Relaxed point defects in TiSi2O6 (C2/c)

Each is one defect in a periodic cell, named by the atoms that it adds and removes. Nearby atoms may have rearranged, and its site needn't be the most stable one. Unless it was free, the lattice is the bulk crystal's, which may come from another functional.

Ta in place of one Ti atom (O48Si16TaTi7, atomic moments summing to 0.9 μB), loosely relaxed in r2SCAN:
72
Lattice="-9.614 0 -0.0043 -1.8128 8.7321 4.9932 1.8128 8.7321 -4.9932" pbc="T T T"
O -4.432 8.687 -4.756
O -6.919 9.358 -4.29
Ti -8.253 7.792 -3.75
Si -1.51 9.476 -3.784
Si -5.381 9.472 -3.712
O -0.049 6.619 -3.596
O -4.848 10.991 -3.578
O 0.028 9.36 -3.206
O -2.46 8.691 -2.739
O -0.54 4.43 -2.27
O -5.336 8.777 -2.263
O -0.539 13.147 -2.267
O -3.032 3.767 -1.818
O -7.834 8.109 -1.817
O -3.019 12.479 -1.824
O -2.97 6.489 -1.4
O -7.723 10.851 -1.409
Si -7.216 3.612 -1.277
Ti -4.372 5.288 -1.256
Si -2.453 8.008 -1.292
Ti -9.121 9.684 -1.33
Si -7.205 12.376 -1.262
Si -1.498 3.647 -1.239
Si -6.298 7.987 -1.236
Si -1.486 12.347 -1.226
Ti -4.332 14.021 -1.247
O -0.978 2.123 -1.091
O -5.771 6.466 -1.099
O -0.948 10.833 -1.098
O -5.736 15.217 -1.103
O -5.684 3.745 -0.678
O -0.904 8.107 -0.68
O -5.672 12.498 -0.684
O -8.166 4.409 -0.234
O -3.364 8.807 -0.23
O -8.165 13.157 -0.232
O -1.444 4.322 0.221
O -6.254 8.663 0.226
O -1.444 13.035 0.227
O -3.94 4.982 0.679
O -8.732 9.321 0.686
O -3.926 13.717 0.674
O -3.853 2.263 1.076
O -8.666 6.593 1.082
O -3.848 11.002 1.113
O -8.658 15.349 1.09
Ti -5.259 3.433 1.246
Si -8.104 5.064 1.225
Ta -0.452 7.84 1.248
Si -3.339 9.483 1.229
Ti -5.258 12.194 1.246
Si -8.129 13.831 1.228
Si -2.414 5.068 1.266
Si -7.177 9.479 1.263
Si -2.389 13.833 1.262
O -1.856 6.597 1.408
O -6.666 10.997 1.379
O -6.578 4.981 1.812
O -1.785 9.323 1.806
O -6.592 13.715 1.816
O -9.072 4.317 2.269
O -4.264 8.669 2.266
O -9.073 13.032 2.264
O -7.153 8.803 2.721
O -9.614 8.103 3.171
O -4.749 6.47 3.588
O -9.565 10.829 3.589
Si -4.22 7.991 3.726
Si -8.065 8.004 3.783
Ti -1.395 9.686 3.821
O -2.683 8.113 4.306
O -5.181 8.781 4.754

Ta in place of one Ti atom (O96Si32TaTi15, charge +1), loosely relaxed in r2SCAN:
144
Lattice="11.4267 0 -4.9889 7.8012 -8.7321 4.9975 -7.8012 -8.7321 -4.9975" pbc="T T T"
O 4.504 -8.121 -9.311
Ti 3.172 -9.669 -8.738
O 1.84 -8.122 -8.164
O -0.646 -8.797 -7.719
O 6.088 -8.675 -7.264
O 8.404 -13.704 -6.821
O 3.595 -9.341 -6.818
O 8.41 -4.982 -6.814
O 8.46 -10.983 -6.379
O 3.664 -6.622 -6.376
Si -0.601 -9.466 -6.26
Si 8.968 -9.458 -6.275
Ti 7.057 -12.171 -6.246
Si 5.131 -9.465 -6.233
Ti 2.265 -7.797 -6.247
Si 4.204 -5.103 -6.239
Ti 7.089 -3.439 -6.233
O 5.671 -10.99 -6.1
O 0.859 -6.633 -6.098
O 5.735 -13.715 -5.666
O 0.937 -9.349 -5.67
O 5.742 -4.973 -5.658
O 3.251 -13.043 -5.211
O -1.549 -8.671 -5.224
O 8.065 -8.659 -5.207
O 3.256 -4.296 -5.215
O 9.987 -13.16 -4.777
O -4.438 -8.798 -4.769
O 5.18 -8.792 -4.773
O 9.986 -4.435 -4.767
O 7.488 -12.496 -4.322
O 2.691 -8.126 -4.324
O 12.317 -8.139 -4.322
O 7.502 -3.756 -4.321
O 7.56 -15.211 -3.884
O 2.759 -10.85 -3.886
O 12.373 -10.886 -3.89
O -2.036 -6.469 -3.895
O 7.571 -6.464 -3.871
O 12.37 -2.112 -3.877
Si 8.104 -16.733 -3.754
Si 3.299 -12.374 -3.75
Ti 1.369 -9.679 -3.764
Si -1.512 -7.992 -3.774
Si 3.299 -3.624 -3.757
Ti 6.161 -14.04 -3.74
Si -0.581 -12.355 -3.733
Si 9.014 -12.417 -3.737
Si 12.932 -12.42 -3.745
Ta 10.972 -9.634 -3.741
Si -5.385 -8.002 -3.735
Si 4.228 -7.999 -3.74
Si 8.075 -7.987 -3.749
Ti 6.156 -5.29 -3.738
Si 9.041 -3.634 -3.733
Si 12.905 -3.635 -3.748
O 4.755 -15.202 -3.595
O 9.569 -10.883 -3.591
O -0.042 -10.831 -3.599
O -4.84 -6.479 -3.605
O 4.771 -6.476 -3.605
O 9.575 -2.111 -3.604
O 4.836 -12.49 -3.166
O 0.03 -8.108 -3.182
O 9.63 -8.138 -3.157
O 4.836 -3.749 -3.169
O 2.348 -13.166 -2.717
O 11.959 -13.164 -2.705
O -2.46 -8.781 -2.732
O 7.157 -8.795 -2.708
O 2.349 -4.413 -2.719
O 11.959 -4.436 -2.715
O 9.076 -13.056 -2.272
O -0.535 -13.028 -2.275
O 4.271 -8.669 -2.279
O 13.884 -8.661 -2.273
O -0.532 -4.308 -2.279
O 9.081 -4.305 -2.273
O 6.589 -13.711 -1.824
O 1.782 -9.335 -1.828
O 11.426 -9.344 -1.815
O 6.587 -4.967 -1.821
O 1.861 -15.367 -1.393
O 6.661 -10.988 -1.384
O 16.275 -10.99 -1.382
O 1.866 -6.607 -1.403
O 11.442 -6.623 -1.383
O 6.662 -2.256 -1.388
Si -1.484 -13.834 -1.251
Si 2.399 -13.846 -1.263
Ti 0.484 -7.766 -1.319
Si 2.4 -5.074 -1.258
Si 11.998 -5.098 -1.253
Si 8.122 -13.845 -1.23
Ti 5.26 -12.163 -1.247
Si 3.326 -9.467 -1.248
Si 7.194 -9.466 -1.245
Si 12.979 -9.459 -1.207
Si 16.815 -9.465 -1.249
Ti 10.035 -7.766 -1.173
Si -1.479 -5.096 -1.24
Si 8.12 -5.073 -1.235
Ti 5.26 -3.42 -1.246
Si 3.319 -0.735 -1.23
O -0.944 -15.353 -1.113
O 3.858 -10.989 -1.11
O 13.486 -10.984 -1.103
O -0.921 -6.621 -1.111
O 8.655 -6.605 -1.089
O 3.857 -2.257 -1.105
O 3.932 -13.712 -0.67
O -0.906 -9.343 -0.679
O 8.738 -9.335 -0.665
O 3.934 -4.968 -0.672
O 1.445 -13.058 -0.221
O 6.25 -8.669 -0.212
O 15.86 -8.674 -0.216
O 1.44 -4.306 -0.219
O 8.171 -13.165 0.223
O 3.361 -8.796 0.215
O 12.978 -8.782 0.239
O 8.17 -4.411 0.226
O 5.683 -12.489 0.673
O 10.49 -8.108 0.691
O 5.683 -3.749 0.677
O 10.56 -10.833 1.107
O 5.75 -6.475 1.114
Ti 4.359 -14.039 1.247
Si 6.292 -7.998 1.248
Ti 4.364 -5.291 1.246
Si 7.221 -12.373 1.257
Ti 9.15 -9.679 1.272
Si 2.445 -7.988 1.258
Si 12.031 -7.993 1.282
O 7.759 -10.849 1.392
O 2.95 -6.465 1.381
O 3.032 -12.496 1.829
O 7.829 -8.126 1.833
O 3.017 -3.757 1.829
O 5.338 -8.791 2.28
O 12.07 -8.672 2.732
O 9.583 -9.35 3.177
Ti 8.255 -7.797 3.756
O 6.924 -9.341 4.325
